Relaxed surfaces of WSi (P4/nmm)

Miller indices refer to the conventional cell with roughly a = 3.2 Å, c = 5.7 Å. A slab's termination, or an adsorbate's site, needn't be the most stable one. Unless it was free, the lattice is the bulk crystal's, which may come from another functional.

A (001) slab with C added as an adsorbate (CSi16W16), relaxed in RPBE with the first 16 atoms held:
33
Lattice="6.3934 0 0 0 6.3934 0 0 0 24.6211" pbc="T T F"
Si 2.398 2.398 6.244
Si 5.594 2.398 6.244
Si 2.398 5.594 6.244
Si 5.594 5.594 6.244
W 0.799 0.799 7.373
W 3.996 0.799 7.373
W 0.799 3.996 7.373
W 3.996 3.996 7.373
W 2.398 2.398 9.075
W 5.594 2.398 9.075
W 2.398 5.594 9.075
W 5.594 5.594 9.075
Si 0.799 0.799 10.349
Si 3.996 0.799 10.349
Si 0.799 3.996 10.349
Si 3.996 3.996 10.349
Si 2.402 2.398 11.788
Si 5.589 2.398 11.789
Si 2.411 5.594 11.784
Si 5.581 5.594 11.783
W 0.799 0.791 13.04
W 3.996 0.797 13.032
W 0.799 4.004 13.04
W 3.996 3.998 13.032
W 2.327 2.398 14.719
W 5.666 2.398 14.719
W 2.373 5.594 14.8
W 5.621 5.594 14.8
Si 3.997 0.822 15.792
Si 3.997 3.973 15.792
Si 0.801 0.608 16.164
Si 0.801 4.187 16.164
C 0.799 2.398 16.339

A (001) slab with O added as an adsorbate (OSi16W16), relaxed in RPBE with the first 16 atoms held:
33
Lattice="6.3934 0 0 0 6.3934 0 0 0 24.6211" pbc="T T F"
Si 2.398 2.398 6.244
Si 5.594 2.398 6.244
Si 2.398 5.594 6.244
Si 5.594 5.594 6.244
W 0.799 0.799 7.373
W 3.996 0.799 7.373
W 0.799 3.996 7.373
W 3.996 3.996 7.373
W 2.398 2.398 9.075
W 5.594 2.398 9.075
W 2.398 5.594 9.075
W 5.594 5.594 9.075
Si 0.799 0.799 10.349
Si 3.996 0.799 10.349
Si 0.799 3.996 10.349
Si 3.996 3.996 10.349
Si 2.398 2.385 11.766
Si 5.594 2.4 11.777
Si 2.398 5.6 11.798
Si 5.594 5.588 11.759
W 0.77 0.799 13.049
W 4.025 0.799 13.049
W 0.799 3.992 13.049
W 3.997 3.992 13.049
W 2.398 2.358 14.6
W 5.594 5.555 14.65
W 2.398 5.602 14.778
W 5.594 2.479 14.959
Si 0.761 0.773 15.868
Si 4.034 0.773 15.868
Si 1.021 3.925 16.036
Si 3.774 3.925 16.036
O 2.398 3.045 16.85

A (001) slab with O added as an adsorbate (OSi16W16), relaxed in RPBE with the first 16 atoms held:
33
Lattice="6.3934 0 0 0 6.3934 0 0 0 24.6211" pbc="T T F"
Si 2.398 2.398 6.244
Si 5.594 2.398 6.244
Si 2.398 5.594 6.244
Si 5.594 5.594 6.244
W 0.799 0.799 7.373
W 3.996 0.799 7.373
W 0.799 3.996 7.373
W 3.996 3.996 7.373
W 2.398 2.398 9.075
W 5.594 2.398 9.075
W 2.398 5.594 9.075
W 5.594 5.594 9.075
Si 0.799 0.799 10.349
Si 3.996 0.799 10.349
Si 0.799 3.996 10.349
Si 3.996 3.996 10.349
Si 2.404 2.404 11.782
Si 5.588 2.404 11.782
Si 2.404 5.588 11.782
Si 5.588 5.588 11.782
W 3.996 0.799 13.047
W 0.799 3.996 13.047
W 0.799 0.799 13.051
W 3.996 3.996 13.09
W 2.39 2.39 14.717
W 5.602 2.39 14.717
W 2.39 5.602 14.717
W 5.602 5.602 14.717
Si 3.996 0.799 15.85
Si 0.799 3.996 15.85
Si 3.996 3.996 15.966
Si 0.799 0.799 16.19
O 0.799 0.799 17.752
